Relaxed structures from a DFT study of Nb on Mo's site beside O on S's site in free-standing monolayer 2H-MoS2

They can include metastable forms and reference structures, such as a clean host or a free molecule. Learned potentials proposed many of the starting structures, and made any amorphous part.

A slab (Mo35NbOS71, charge +1, net moment 2 μB), relaxed in HSE06:
108
Lattice="18.902 0 0 -9.451 16.3696 0 0 0 19" pbc="T T F"
S -0.002 1.873 7.838
S 3.16 1.834 8.009
S 6.305 1.824 8.049
S 15.748 1.825 8.017
S -1.591 4.577 7.993
S 1.597 4.562 7.998
S 4.735 4.556 8.042
S 14.164 4.556 8.039
S -3.155 7.283 8.042
S 0.001 7.297 8.022
S 3.158 7.283 8.04
S -1.574 10.012 8.045
S 1.577 10.008 8.047
S -6.278 12.714 8.048
S 6.281 12.711 8.05
S -7.847 15.429 8.024
S 7.849 15.438 8.037
S -4.706 15.461 8.038
S 4.695 15.453 8.037
S 9.448 1.826 8.058
S 12.598 1.827 8.052
S 11.023 4.549 8.06
S 7.88 4.552 8.059
S 6.305 7.275 8.059
S 9.45 7.276 8.066
S 12.598 7.278 8.058
S -4.725 10 8.056
S 4.723 9.999 8.058
S 7.878 10 8.065
S 11.026 9.998 8.062
S -3.142 12.73 8.051
S -0.001 12.735 8.051
S 3.144 12.73 8.054
S 9.448 12.731 8.067
S -1.567 15.464 8.05
S 1.566 15.461 8.052
Mo -1.519 2.748 9.492
Mo 1.522 2.718 9.495
Mo 0.005 5.455 9.546
Mo 3.16 0.017 9.567
Mo 6.306 0.003 9.595
Mo 9.451 0.004 9.604
Mo 12.594 0.005 9.596
Mo 15.72 -0.002 9.573
Nb 0.017 0.111 9.554
Mo 4.713 2.734 9.584
Mo 7.872 2.735 9.606
Mo 11.025 2.73 9.606
Mo 14.198 2.733 9.584
Mo 3.148 5.459 9.578
Mo 6.299 5.456 9.604
Mo 9.452 5.457 9.612
Mo 12.604 5.46 9.603
Mo 15.75 5.452 9.577
Mo -4.721 8.181 9.602
Mo -1.572 8.188 9.586
Mo 1.574 8.182 9.586
Mo 4.724 8.18 9.604
Mo 7.873 8.184 9.614
Mo 11.028 8.183 9.613
Mo -6.298 10.908 9.607
Mo -3.146 10.911 9.601
Mo 0.002 10.914 9.597
Mo 3.146 10.912 9.602
Mo 6.296 10.906 9.609
Mo 9.454 10.914 9.612
Mo -7.838 13.621 9.597
Mo -4.716 13.643 9.596
Mo -1.573 13.646 9.601
Mo 1.57 13.642 9.602
Mo 4.721 13.642 9.599
Mo 7.838 13.623 9.6
O -0.013 1.869 10.553
S 3.083 1.838 11.097
S 6.282 1.823 11.143
S 12.62 1.827 11.141
S 15.824 1.83 11.091
S -1.543 4.516 11.09
S 1.548 4.503 11.089
S 4.708 4.545 11.138
S 14.192 4.546 11.139
S -3.137 7.263 11.137
S 0 7.258 11.121
S 3.139 7.264 11.141
S -1.57 9.998 11.145
S 1.571 9.995 11.145
S -3.145 12.733 11.148
S -0.002 12.731 11.149
S 3.145 12.733 11.149
S 9.45 12.747 11.141
S -7.856 15.473 11.123
S -4.728 15.476 11.133
S -1.575 15.465 11.15
S 4.714 15.468 11.141
S 7.86 15.483 11.121
S 9.448 1.823 11.154
S 7.872 4.548 11.158
S 11.032 4.546 11.156
S 6.294 7.27 11.158
S 9.45 7.275 11.162
S 12.609 7.273 11.157
S -4.718 9.999 11.152
S 4.716 9.997 11.154
S 7.875 10.003 11.161
S 11.03 10.002 11.161
S -6.277 12.727 11.153
S 6.28 12.723 11.157
S 1.573 15.462 11.15

A slab (Mo35NbOS71, charge +1, net moment 2 μB), relaxed in r2SCAN+rVV10:
108
Lattice="19.0338 0 0 -9.5169 16.4837 0 0 0 19" pbc="T T F"
S -0.001 1.879 7.824
S 3.18 1.844 8.008
S 6.348 1.836 8.049
S 12.687 1.837 8.049
S 15.855 1.841 8.008
S -1.603 4.599 7.994
S 1.605 4.596 7.996
S 4.767 4.586 8.041
S 14.265 4.587 8.039
S -3.178 7.333 8.04
S 0 7.347 8.021
S 3.179 7.334 8.041
S -1.586 10.081 8.044
S 1.587 10.079 8.045
S -6.326 12.804 8.047
S -3.165 12.818 8.049
S -0.001 12.824 8.05
S 6.327 12.802 8.048
S -7.906 15.54 8.021
S 7.907 15.542 8.022
S -4.738 15.565 8.036
S -1.578 15.57 8.049
S 1.579 15.568 8.049
S 4.735 15.564 8.036
S 9.516 1.837 8.058
S 7.934 4.583 8.059
S 11.1 4.581 8.059
S 6.349 7.327 8.058
S 9.516 7.327 8.065
S 12.686 7.329 8.057
S -4.758 10.071 8.055
S 4.757 10.07 8.056
S 7.933 10.07 8.062
S 11.102 10.069 8.061
S 3.167 12.819 8.05
S 9.516 12.821 8.062
Nb 0.001 0.113 9.549
Mo -1.527 2.745 9.494
Mo 1.526 2.738 9.496
Mo 3.182 0.012 9.571
Mo 6.349 0.001 9.601
Mo 9.519 0 9.61
Mo 12.684 0.004 9.601
Mo 15.847 0.007 9.571
Mo 4.744 2.75 9.59
Mo 11.103 2.75 9.612
Mo 7.928 2.753 9.612
Mo 14.295 2.75 9.588
Mo -3.171 5.492 9.583
Mo 0.002 5.492 9.55
Mo 3.169 5.495 9.584
Mo 6.34 5.494 9.611
Mo 9.518 5.493 9.619
Mo 12.693 5.498 9.61
Mo -4.754 8.237 9.608
Mo -1.583 8.245 9.592
Mo 1.582 8.241 9.592
Mo 4.757 8.237 9.61
Mo 7.929 8.243 9.62
Mo 11.104 8.241 9.619
Mo -6.342 10.986 9.613
Mo -3.17 10.988 9.607
Mo 0.002 10.988 9.603
Mo 3.169 10.99 9.608
Mo 6.341 10.984 9.614
Mo 9.519 10.993 9.617
Mo -7.899 13.722 9.602
Mo -4.75 13.737 9.602
Mo -1.583 13.741 9.607
Mo 1.582 13.738 9.607
Mo 4.754 13.737 9.603
Mo 7.899 13.723 9.602
O -0.003 1.88 10.564
S 3.098 1.847 11.105
S 15.937 1.845 11.103
S -1.553 4.535 11.099
S 1.553 4.532 11.1
S -0.001 7.307 11.134
S -7.921 15.591 11.132
S -4.761 15.581 11.146
S 4.759 15.58 11.147
S 7.922 15.594 11.132
S 6.325 1.834 11.155
S 9.516 1.834 11.167
S 12.711 1.836 11.154
S 4.739 4.575 11.151
S 7.926 4.579 11.171
S 11.109 4.577 11.17
S 14.293 4.576 11.15
S -3.159 7.313 11.151
S 3.16 7.315 11.152
S 6.338 7.322 11.172
S 9.517 7.326 11.176
S 12.697 7.324 11.17
S -4.751 10.069 11.166
S -1.581 10.068 11.158
S 1.582 10.066 11.158
S 4.75 10.069 11.167
S 7.93 10.075 11.174
S 11.106 10.074 11.174
S -6.326 12.819 11.166
S -3.168 12.821 11.162
S -0.001 12.82 11.162
S 3.17 12.823 11.162
S 6.328 12.817 11.167
S 9.516 12.839 11.154
S -1.585 15.571 11.164
S 1.587 15.569 11.163

A slab (Mo35NbOS71, charge +1), relaxed in rev-vdW-DF2:
108
Lattice="19.0201 0 0 -9.5101 16.4719 0 0 0 19" pbc="T T F"
S 0 1.879 7.817
S 3.178 1.842 8
S 6.345 1.836 8.037
S 9.51 1.837 8.043
S 12.675 1.836 8.037
S 15.842 1.842 8
S -1.602 4.599 7.987
S 1.602 4.599 7.987
S 4.766 4.585 8.029
S 7.929 4.58 8.044
S 11.091 4.58 8.043
S 14.253 4.585 8.028
S -3.176 7.331 8.026
S 0 7.347 8.005
S 3.176 7.331 8.026
S 6.344 7.323 8.042
S 9.51 7.321 8.049
S 12.676 7.323 8.042
S -4.751 10.062 8.039
S -1.585 10.074 8.029
S 1.585 10.074 8.029
S 4.751 10.062 8.039
S 7.926 10.061 8.047
S 11.094 10.061 8.047
S -6.32 12.793 8.041
S -3.159 12.807 8.033
S 0 12.814 8.033
S 3.159 12.807 8.033
S 6.32 12.793 8.041
S 9.51 12.81 8.047
S -7.895 15.532 8.016
S 7.895 15.532 8.016
S -4.725 15.551 8.025
S -1.574 15.558 8.034
S 1.574 15.557 8.034
S 4.725 15.551 8.025
Nb 0 0.105 9.55
Mo -1.532 2.743 9.499
Mo 1.532 2.743 9.499
Mo 0 5.499 9.55
Mo 3.187 0.003 9.57
Mo 6.353 0.002 9.598
Mo 9.51 0.004 9.606
Mo 12.667 0.002 9.598
Mo 15.833 0.002 9.57
Mo 7.922 2.749 9.609
Mo 11.098 2.749 9.609
Mo 4.738 2.751 9.587
Mo 14.282 2.751 9.587
Mo -3.166 5.492 9.581
Mo 3.166 5.493 9.582
Mo 6.34 5.492 9.607
Mo 9.51 5.493 9.616
Mo 12.68 5.492 9.607
Mo -4.752 8.235 9.605
Mo -1.584 8.238 9.589
Mo 1.584 8.238 9.589
Mo 4.752 8.235 9.606
Mo 7.923 8.234 9.615
Mo 11.098 8.234 9.615
Mo -6.335 10.971 9.609
Mo -3.164 10.98 9.603
Mo 0 10.983 9.6
Mo 3.164 10.98 9.604
Mo 6.335 10.97 9.61
Mo 9.51 10.989 9.613
Mo -7.898 13.716 9.598
Mo -4.741 13.727 9.599
Mo -1.581 13.727 9.603
Mo 1.581 13.727 9.603
Mo 4.741 13.727 9.599
Mo 7.898 13.716 9.598
O -0.001 1.873 10.553
S 3.1 1.845 11.113
S 15.92 1.845 11.113
S -1.556 4.542 11.106
S 1.556 4.542 11.106
S 0 7.31 11.145
S -7.906 15.577 11.129
S 7.906 15.577 11.129
S 6.323 1.834 11.163
S 9.51 1.833 11.176
S 12.697 1.834 11.162
S 4.74 4.575 11.158
S 7.921 4.576 11.18
S 11.099 4.576 11.18
S 14.28 4.575 11.158
S -3.158 7.313 11.16
S 3.158 7.314 11.161
S 6.333 7.319 11.179
S 9.51 7.321 11.183
S 12.687 7.319 11.179
S -4.745 10.06 11.175
S -1.58 10.061 11.166
S 1.58 10.061 11.166
S 4.745 10.061 11.175
S 7.923 10.067 11.18
S 11.097 10.067 11.18
S -6.32 12.806 11.166
S -3.161 12.81 11.172
S 0 12.81 11.171
S 3.161 12.81 11.172
S 6.32 12.806 11.166
S 9.51 12.827 11.161
S -4.745 15.566 11.154
S -1.581 15.558 11.173
S 1.581 15.558 11.172
S 4.745 15.566 11.154

A slab (Mo35NbOS71, net moment 1 μB), relaxed in rev-vdW-DF2:
108
Lattice="19.0201 0 0 -9.5101 16.4719 0 0 0 19" pbc="T T F"
S 0 1.878 7.816
S 3.176 1.842 7.994
S 6.343 1.836 8.034
S 9.51 1.836 8.042
S 12.677 1.836 8.034
S 15.845 1.842 7.994
S -1.602 4.595 7.982
S 1.601 4.595 7.982
S 4.764 4.583 8.026
S 7.928 4.579 8.044
S 11.092 4.579 8.044
S 14.256 4.583 8.026
S -3.175 7.328 8.025
S 0 7.342 8.006
S 3.175 7.328 8.025
S 6.343 7.323 8.043
S 9.51 7.322 8.049
S 12.677 7.323 8.043
S -4.752 10.063 8.04
S -1.585 10.072 8.03
S 1.585 10.072 8.03
S 4.752 10.063 8.04
S 7.925 10.063 8.047
S 11.095 10.064 8.047
S -6.325 12.796 8.036
S -3.162 12.808 8.034
S 0 12.813 8.034
S 3.162 12.808 8.034
S 6.325 12.796 8.036
S 9.51 12.809 8.042
S -7.897 15.532 8.002
S 7.897 15.532 8.002
S -4.731 15.551 8.02
S -1.577 15.558 8.034
S 1.577 15.558 8.034
S 4.731 15.551 8.02
Nb 0 0.098 9.54
Mo -1.53 2.74 9.497
Mo 1.53 2.74 9.497
Mo 0 5.493 9.549
Mo 3.182 0.005 9.565
Mo 6.346 0.002 9.597
Mo 9.51 0.003 9.606
Mo 12.674 0.002 9.597
Mo 15.838 0.005 9.566
Mo 7.921 2.748 9.609
Mo 11.099 2.748 9.609
Mo 4.738 2.751 9.585
Mo 14.282 2.751 9.585
Mo -3.165 5.489 9.581
Mo 3.165 5.489 9.581
Mo 6.338 5.492 9.607
Mo 9.51 5.492 9.615
Mo 12.682 5.492 9.607
Mo -4.751 8.233 9.606
Mo -1.583 8.236 9.59
Mo 1.583 8.235 9.59
Mo 4.751 8.233 9.606
Mo 7.923 8.236 9.616
Mo 11.097 8.236 9.616
Mo -6.334 10.976 9.61
Mo -3.166 10.98 9.604
Mo 0 10.982 9.601
Mo 3.166 10.98 9.604
Mo 6.334 10.976 9.61
Mo 9.51 10.986 9.612
Mo -7.906 13.719 9.595
Mo -4.746 13.727 9.598
Mo -1.582 13.728 9.603
Mo 1.582 13.728 9.603
Mo 4.746 13.727 9.598
Mo 7.906 13.719 9.595
O 0 1.871 10.565
S 3.097 1.843 11.114
S 15.924 1.844 11.114
S -1.554 4.535 11.111
S 1.554 4.535 11.11
S 0 7.302 11.145
S -7.912 15.582 11.135
S 7.912 15.582 11.135
S 6.319 1.834 11.163
S 9.51 1.833 11.175
S 12.701 1.834 11.163
S 4.737 4.572 11.159
S 7.919 4.575 11.179
S 11.101 4.575 11.179
S 14.283 4.572 11.159
S -3.157 7.309 11.162
S 3.157 7.309 11.162
S 6.333 7.319 11.178
S 9.51 7.321 11.184
S 12.687 7.319 11.178
S -4.747 10.062 11.176
S -1.581 10.059 11.167
S 1.581 10.059 11.167
S 4.746 10.062 11.175
S 7.923 10.07 11.18
S 11.097 10.07 11.18
S -6.328 12.812 11.168
S -3.166 12.812 11.171
S 0 12.81 11.171
S 3.166 12.813 11.171
S 6.328 12.812 11.168
S 9.51 12.829 11.162
S -4.755 15.568 11.154
S -1.585 15.559 11.171
S 1.585 15.559 11.171
S 4.755 15.568 11.153

A slab (Mo35NbOS71, charge -1), relaxed in rev-vdW-DF2:
108
Lattice="19.0201 0 0 -9.5101 16.4719 0 0 0 19" pbc="T T F"
S 0.001 1.868 7.817
S 3.17 1.842 7.993
S 6.338 1.834 8.034
S 9.509 1.833 8.043
S 12.681 1.834 8.031
S 15.851 1.842 7.99
S -1.597 4.586 7.982
S 1.598 4.586 7.984
S 4.76 4.581 8.028
S 7.926 4.578 8.046
S 11.094 4.578 8.045
S 14.26 4.581 8.025
S -3.172 7.324 8.029
S 0 7.335 8.012
S 3.173 7.324 8.03
S 6.341 7.323 8.046
S 12.679 7.324 8.045
S -4.754 10.065 8.041
S -1.585 10.07 8.034
S 1.585 10.069 8.034
S 4.753 10.064 8.041
S 7.924 10.065 8.047
S 11.096 10.066 8.047
S -6.336 12.804 8.033
S -3.167 12.809 8.036
S 0 12.811 8.036
S 3.166 12.808 8.034
S 6.336 12.803 8.03
S 9.511 12.806 8.033
S -7.903 15.532 7.977
S 7.905 15.533 7.976
S -4.741 15.551 8.017
S -1.581 15.556 8.036
S 1.581 15.556 8.034
S 4.742 15.552 8.014
S 9.51 7.322 8.051
Nb 0.001 0.08 9.52
Mo -1.523 2.731 9.499
Mo 1.524 2.731 9.5
Mo 3.172 0.006 9.561
Mo 6.338 0 9.596
Mo 9.51 0 9.605
Mo 12.682 0 9.593
Mo 15.849 0.007 9.558
Mo 4.736 2.749 9.587
Mo 7.919 2.745 9.609
Mo 11.101 2.745 9.607
Mo 14.284 2.749 9.583
Mo -3.161 5.484 9.584
Mo 0 5.485 9.554
Mo 3.161 5.484 9.586
Mo 6.335 5.49 9.609
Mo 9.51 5.49 9.616
Mo 12.685 5.49 9.607
Mo -4.749 8.233 9.607
Mo -1.582 8.233 9.593
Mo 1.582 8.233 9.594
Mo 4.749 8.234 9.608
Mo 7.923 8.237 9.616
Mo 11.097 8.237 9.616
Mo -6.335 10.982 9.609
Mo -3.167 10.981 9.606
Mo 0 10.98 9.603
Mo 3.167 10.981 9.605
Mo 6.335 10.983 9.609
Mo 9.51 10.985 9.61
Mo -7.923 13.726 9.589
Mo -4.754 13.729 9.597
Mo -1.584 13.726 9.604
Mo 1.584 13.726 9.603
Mo 4.754 13.729 9.595
Mo 7.923 13.727 9.588
O 0 1.868 10.585
S 3.092 1.838 11.114
S 15.928 1.838 11.112
S -1.553 4.523 11.119
S 1.552 4.523 11.12
S 0 7.296 11.148
S -7.929 15.593 11.147
S 4.771 15.57 11.149
S 7.929 15.593 11.145
S 6.315 1.831 11.164
S 9.511 1.83 11.173
S 12.706 1.831 11.161
S 4.735 4.568 11.162
S 7.919 4.573 11.179
S 11.103 4.572 11.177
S 14.285 4.567 11.159
S -3.157 7.304 11.163
S 3.156 7.305 11.165
S 6.332 7.319 11.179
S 9.51 7.322 11.183
S 12.688 7.318 11.178
S -4.749 10.065 11.176
S -1.582 10.058 11.168
S 1.582 10.059 11.168
S 4.749 10.066 11.176
S 7.923 10.074 11.179
S 11.097 10.074 11.179
S -6.343 12.824 11.168
S -3.172 12.815 11.17
S 0 12.811 11.171
S 3.173 12.816 11.168
S 6.342 12.824 11.166
S 9.509 12.831 11.161
S -4.771 15.57 11.153
S -1.59 15.559 11.17
S 1.591 15.559 11.168
